Relaxed structures from a DFT study of the reaction C (adatom) + Si (top layer) → C (top layer) + Si (adatom) (an adatom's exchange into the top layer) on clean Si0.5Ge0.5(001)-2×1, strained to the lattice of Si (−2.0%)

They can include metastable forms and reference structures, such as a clean host or a free molecule. Learned potentials proposed many of the starting structures, and made any amorphous part.

A slab (CGe55H32Si57), relaxed in r2SCAN+rVV10 with the first 64 atoms held:
145
Lattice="15.3748 0 0 0 15.3748 0 0 0 22.5" pbc="T T F"
H 1.922 0.803 6.033
H 5.766 0.766 6
H 9.609 0.803 6.033
H 13.453 0.766 6
H 1.922 3.04 6.033
H 9.609 3.04 6.033
H 5.766 3.078 6
H 13.453 3.078 6
H 1.922 4.647 6.033
H 5.766 4.647 6.033
H 9.609 4.61 6
H 13.453 4.61 6
H 1.922 6.884 6.033
H 5.766 6.884 6.033
H 9.609 6.921 6
H 13.453 6.921 6
H 1.922 8.453 6
H 5.766 8.453 6
H 9.609 8.453 6
H 13.453 8.491 6.033
H 13.453 10.728 6.033
H 1.922 10.765 6
H 5.766 10.765 6
H 9.609 10.765 6
H 1.922 12.335 6.033
H 5.766 12.335 6.033
H 9.609 12.297 6
H 13.453 12.335 6.033
H 1.922 14.571 6.033
H 5.766 14.571 6.033
H 9.609 14.609 6
H 13.453 14.571 6.033
Si 1.922 1.922 7.018
Ge 5.766 1.922 7.018
Si 9.609 1.922 7.018
Ge 13.453 1.922 7.018
Si 1.922 5.766 7.018
Si 5.766 5.766 7.018
Ge 9.609 5.766 7.018
Ge 13.453 5.766 7.018
Ge 1.922 9.609 7.018
Ge 5.766 9.609 7.018
Ge 9.609 9.609 7.018
Si 13.453 9.609 7.018
Si 1.922 13.453 7.018
Si 5.766 13.453 7.018
Ge 9.609 13.453 7.018
Si 13.453 13.453 7.018
Si 0 1.922 8.424
Ge 3.844 1.922 8.424
Si 7.687 1.922 8.424
Ge 11.531 1.922 8.424
Ge 0 5.766 8.424
Si 3.844 5.766 8.424
Ge 7.687 5.766 8.424
Ge 11.531 5.766 8.424
Ge 0 9.609 8.424
Si 3.844 9.609 8.424
Si 7.687 9.609 8.424
Si 11.531 9.609 8.424
Ge 0 13.453 8.424
Ge 3.844 13.453 8.424
Si 7.687 13.453 8.424
Si 11.531 13.453 8.424
Si 7.668 0.001 9.791
Si 15.318 0.029 9.814
Ge 7.687 3.819 9.842
Si 11.594 3.848 9.837
Ge 15.34 3.81 9.833
Si 3.888 3.862 9.777
Ge 3.826 7.69 9.815
Ge 11.535 7.718 9.848
Si 15.344 7.688 9.822
Ge 3.878 11.504 9.832
Si 7.703 11.525 9.772
Si 11.554 11.529 9.78
Si 15.367 11.534 9.812
Ge 7.669 7.716 9.853
Ge 11.547 15.344 9.861
Ge 3.834 15.373 9.874
Si 1.848 0.027 11.146
Ge 1.98 3.81 11.141
Si 1.868 7.717 11.138
Si 1.907 11.514 11.114
Si 9.62 11.513 11.095
Ge 9.668 3.831 11.211
Si 9.601 7.732 11.201
Si 9.559 15.358 11.156
Si 13.466 0.003 11.301
Ge 5.74 3.814 11.291
Si 13.455 3.807 11.286
Ge 5.733 7.703 11.332
Ge 13.474 7.712 11.317
Ge 5.836 11.525 11.285
Ge 13.47 11.548 11.266
Ge 5.79 15.361 11.319
Si 9.591 13.414 12.448
Si 1.925 1.894 12.522
Si 9.602 1.869 12.541
Ge 1.916 5.787 12.526
Si 1.904 9.63 12.461
Si 9.642 9.641 12.517
Ge 1.906 13.446 12.494
Ge 9.649 5.829 12.607
Si 13.44 1.917 12.687
Ge 13.512 5.716 12.737
Si 13.483 9.647 12.731
Si 13.493 13.48 12.706
Ge 5.725 1.911 12.818
Ge 5.712 5.741 12.759
Ge 5.745 9.629 12.813
Ge 5.793 13.427 12.811
Ge 0.042 1.864 14.037
Si 0.097 9.549 13.986
Si 3.667 9.707 14.03
Ge 11.462 13.338 13.979
Ge 7.788 1.759 14.138
Si 3.689 1.992 14.08
Ge 11.482 2.077 14.08
Si 0.094 5.905 14.102
Si 7.812 9.646 14.054
Ge 11.486 9.748 14.067
Si 3.745 13.271 14.078
Si 7.849 13.53 14.056
Si 0.044 13.569 14.07
Ge 3.751 5.629 14.208
Ge 11.544 5.672 14.161
Ge 7.692 5.775 14.154
Si 0.956 3.889 14.841
Si 2.792 7.694 14.802
Si 0.945 11.563 14.777
Ge 10.548 0.005 14.864
Si 8.779 11.576 14.851
Ge 2.855 15.306 14.882
Ge 8.783 3.793 15.01
Si 11.036 7.712 15.247
Si 8.382 7.708 15.313
Si 0.563 7.763 15.501
Si 8.266 15.275 15.616
Ge 3.213 3.74 15.749
Si 11.074 3.855 15.679
Ge 3.216 11.485 15.663
Ge 11.051 11.575 15.731
Ge 0.474 15.371 15.688
C 9.729 7.233 16.298

A slab (CGe55H32Si57), relaxed in r2SCAN+rVV10 with the first 64 atoms held:
145
Lattice="15.3748 0 0 0 15.3748 0 0 0 22.5" pbc="T T F"
H 1.922 0.803 6.033
H 5.766 0.766 6
H 9.609 0.803 6.033
H 13.453 0.766 6
H 1.922 3.04 6.033
H 9.609 3.04 6.033
H 5.766 3.078 6
H 13.453 3.078 6
H 1.922 4.647 6.033
H 5.766 4.647 6.033
H 9.609 4.61 6
H 13.453 4.61 6
H 1.922 6.884 6.033
H 5.766 6.884 6.033
H 9.609 6.921 6
H 13.453 6.921 6
H 1.922 8.453 6
H 5.766 8.453 6
H 9.609 8.453 6
H 13.453 8.491 6.033
H 13.453 10.728 6.033
H 1.922 10.765 6
H 5.766 10.765 6
H 9.609 10.765 6
H 1.922 12.335 6.033
H 5.766 12.335 6.033
H 9.609 12.297 6
H 13.453 12.335 6.033
H 1.922 14.571 6.033
H 5.766 14.571 6.033
H 9.609 14.609 6
H 13.453 14.571 6.033
Si 1.922 1.922 7.018
Ge 5.766 1.922 7.018
Si 9.609 1.922 7.018
Ge 13.453 1.922 7.018
Si 1.922 5.766 7.018
Si 5.766 5.766 7.018
Ge 9.609 5.766 7.018
Ge 13.453 5.766 7.018
Ge 1.922 9.609 7.018
Ge 5.766 9.609 7.018
Ge 9.609 9.609 7.018
Si 13.453 9.609 7.018
Si 1.922 13.453 7.018
Si 5.766 13.453 7.018
Ge 9.609 13.453 7.018
Si 13.453 13.453 7.018
Si 0 1.922 8.424
Ge 3.844 1.922 8.424
Si 7.687 1.922 8.424
Ge 11.531 1.922 8.424
Ge 0 5.766 8.424
Si 3.844 5.766 8.424
Ge 7.687 5.766 8.424
Ge 11.531 5.766 8.424
Ge 0 9.609 8.424
Si 3.844 9.609 8.424
Si 7.687 9.609 8.424
Si 11.531 9.609 8.424
Ge 0 13.453 8.424
Ge 3.844 13.453 8.424
Si 7.687 13.453 8.424
Si 11.531 13.453 8.424
Si 15.317 0.029 9.814
Ge 7.678 3.826 9.848
Ge 15.334 3.812 9.838
Si 3.904 3.871 9.799
Si 11.587 3.855 9.844
Ge 3.805 7.68 9.8
Ge 11.541 7.707 9.833
Si 15.344 7.684 9.818
Si -0.001 11.536 9.808
Ge 3.864 11.51 9.82
Si 7.702 11.527 9.767
Si 11.572 11.538 9.762
Si 7.673 15.371 9.805
Ge 7.667 7.716 9.851
Ge 11.528 15.339 9.876
Ge 3.846 15.367 9.884
Si 1.85 0.022 11.146
Ge 1.979 3.806 11.142
Si 1.861 7.711 11.141
Si 1.906 11.512 11.12
Si 9.644 11.554 11.056
Ge 9.655 3.842 11.218
Si 9.617 7.744 11.178
Si 9.546 15.329 11.203
Si 13.461 0.008 11.297
Ge 5.761 3.841 11.347
Si 13.445 3.812 11.298
Ge 5.706 7.678 11.299
Ge 13.472 7.709 11.307
Ge 5.815 11.546 11.256
Ge 13.478 11.565 11.252
Ge 5.804 15.333 11.347
Si 9.653 9.679 12.428
Si 1.918 1.889 12.522
Si 9.585 1.877 12.539
Ge 1.904 5.781 12.529
Si 1.888 9.624 12.463
Ge 1.907 13.444 12.5
Si 9.56 13.377 12.508
Ge 9.569 5.865 12.632
Si 13.428 1.918 12.694
Ge 5.653 9.62 12.721
Si 13.5 9.652 12.694
Si 13.486 13.489 12.703
Ge 5.718 1.898 12.828
Ge 13.501 5.728 12.753
Ge 5.733 5.793 12.843
Ge 5.829 13.387 12.864
Si 7.76 9.613 13.761
Ge 0.034 1.866 14.037
Si 0.085 9.557 13.986
Si 3.646 9.701 14.035
Ge 11.52 9.807 14.011
Ge 11.474 13.295 13.988
Ge 7.782 1.74 14.14
Si 3.678 1.982 14.082
Ge 11.453 2.043 14.068
Si 0.086 5.912 14.118
Si 3.748 13.254 14.085
Si 0.036 13.577 14.065
Ge 3.728 5.632 14.224
Ge 11.525 5.627 14.185
Si 7.881 13.267 14.163
Ge 7.701 6.022 14.311
Si 0.942 3.89 14.848
Si 2.765 7.695 14.811
Si 0.933 11.574 14.776
Si 10.843 7.742 14.866
Ge 2.853 15.29 14.883
Ge 10.544 15.329 14.868
Ge 8.684 3.864 15.035
Si 8.787 11.309 15.332
Si 8.607 8.027 15.424
Si 0.537 7.777 15.514
C 8.003 9.722 15.587
Si 8.28 15.192 15.588
Si 11.004 3.806 15.672
Ge 3.201 11.476 15.672
Ge 0.47 15.372 15.687
Ge 3.197 3.731 15.753
Ge 11.219 11.56 15.765

A slab (CGe55H32Si57), relaxed in r2SCAN+rVV10 with the first 64 atoms held:
145
Lattice="15.3748 0 0 0 15.3748 0 0 0 22.5" pbc="T T F"
H 1.922 0.803 6.033
H 5.766 0.766 6
H 9.609 0.803 6.033
H 13.453 0.766 6
H 1.922 3.04 6.033
H 9.609 3.04 6.033
H 5.766 3.078 6
H 13.453 3.078 6
H 1.922 4.647 6.033
H 5.766 4.647 6.033
H 9.609 4.61 6
H 13.453 4.61 6
H 1.922 6.884 6.033
H 5.766 6.884 6.033
H 9.609 6.921 6
H 13.453 6.921 6
H 1.922 8.453 6
H 5.766 8.453 6
H 9.609 8.453 6
H 13.453 8.491 6.033
H 13.453 10.728 6.033
H 1.922 10.765 6
H 5.766 10.765 6
H 9.609 10.765 6
H 1.922 12.335 6.033
H 5.766 12.335 6.033
H 9.609 12.297 6
H 13.453 12.335 6.033
H 1.922 14.571 6.033
H 5.766 14.571 6.033
H 9.609 14.609 6
H 13.453 14.571 6.033
Si 1.922 1.922 7.018
Ge 5.766 1.922 7.018
Si 9.609 1.922 7.018
Ge 13.453 1.922 7.018
Si 1.922 5.766 7.018
Si 5.766 5.766 7.018
Ge 9.609 5.766 7.018
Ge 13.453 5.766 7.018
Ge 1.922 9.609 7.018
Ge 5.766 9.609 7.018
Ge 9.609 9.609 7.018
Si 13.453 9.609 7.018
Si 1.922 13.453 7.018
Si 5.766 13.453 7.018
Ge 9.609 13.453 7.018
Si 13.453 13.453 7.018
Si 0 1.922 8.424
Ge 3.844 1.922 8.424
Si 7.687 1.922 8.424
Ge 11.531 1.922 8.424
Ge 0 5.766 8.424
Si 3.844 5.766 8.424
Ge 7.687 5.766 8.424
Ge 11.531 5.766 8.424
Ge 0 9.609 8.424
Si 3.844 9.609 8.424
Si 7.687 9.609 8.424
Si 11.531 9.609 8.424
Ge 0 13.453 8.424
Ge 3.844 13.453 8.424
Si 7.687 13.453 8.424
Si 11.531 13.453 8.424
Si 7.68 0.003 9.803
Si 15.322 0.028 9.816
Ge 7.654 3.813 9.822
Si 11.614 3.841 9.82
Ge 15.331 3.815 9.844
Si 3.89 3.867 9.787
Ge 3.803 7.692 9.802
Ge 7.657 7.714 9.84
Ge 11.554 7.727 9.827
Si 15.343 7.69 9.823
Ge 3.888 11.496 9.847
Si 7.69 11.526 9.77
Si 11.564 11.529 9.78
Si 15.357 11.526 9.829
Ge 3.85 0 9.884
Ge 11.539 15.347 9.874
Si 1.856 0.024 11.147
Ge 1.978 3.81 11.146
Ge 9.655 3.752 11.115
Si 1.861 7.713 11.148
Si 9.61 7.753 11.142
Si 1.907 11.506 11.122
Si 9.619 11.549 11.065
Si 9.558 15.367 11.197
Si 13.468 0.001 11.304
Ge 5.743 3.83 11.318
Si 13.447 3.825 11.312
Ge 5.705 7.716 11.302
Ge 13.474 7.719 11.319
Ge 5.853 11.502 11.324
Ge 13.453 11.525 11.307
Ge 5.812 15.37 11.344
Ge 9.781 5.76 12.383
Si 9.622 9.676 12.448
Si 1.935 1.891 12.524
Ge 1.92 5.782 12.541
Si 1.898 9.624 12.475
Ge 1.914 13.443 12.496
Si 9.604 13.412 12.463
Si 9.609 1.895 12.569
Si 13.441 1.917 12.689
Si 13.492 13.477 12.718
Ge 5.699 5.791 12.766
Ge 13.489 5.754 12.768
Si 13.442 9.608 12.798
Ge 5.81 13.421 12.828
Ge 5.756 1.932 12.851
Ge 5.784 9.578 12.856
Ge 7.86 6.043 13.857
Ge 0.049 1.862 14.033
Si 0.089 9.538 14.015
Si 3.675 9.688 14.04
Ge 11.469 13.305 13.998
Si 3.699 1.993 14.083
Ge 11.494 2.105 14.084
Ge 11.461 5.724 14.124
Si 0.089 5.911 14.123
Si 7.889 9.346 14.059
Ge 11.367 9.667 14.088
Si 3.753 13.268 14.081
Si 7.873 13.438 14.07
Si 0.053 13.567 14.07
Ge 7.83 1.932 14.19
Ge 3.754 5.639 14.241
Si 0.951 3.889 14.845
Si 2.776 7.697 14.831
C 8.453 7.708 14.77
Si 0.946 11.559 14.783
Ge 10.584 0.005 14.851
Si 8.751 11.386 14.896
Ge 2.868 15.304 14.886
Ge 8.816 4.105 15.127
Si 10.474 7.664 15.155
Si 0.553 7.759 15.535
Si 8.315 15.302 15.561
Si 11.174 3.908 15.693
Ge 3.22 11.478 15.661
Ge 11.032 11.524 15.73
Ge 0.485 15.371 15.688
Ge 3.21 3.732 15.758
Si 8.717 6.866 16.456
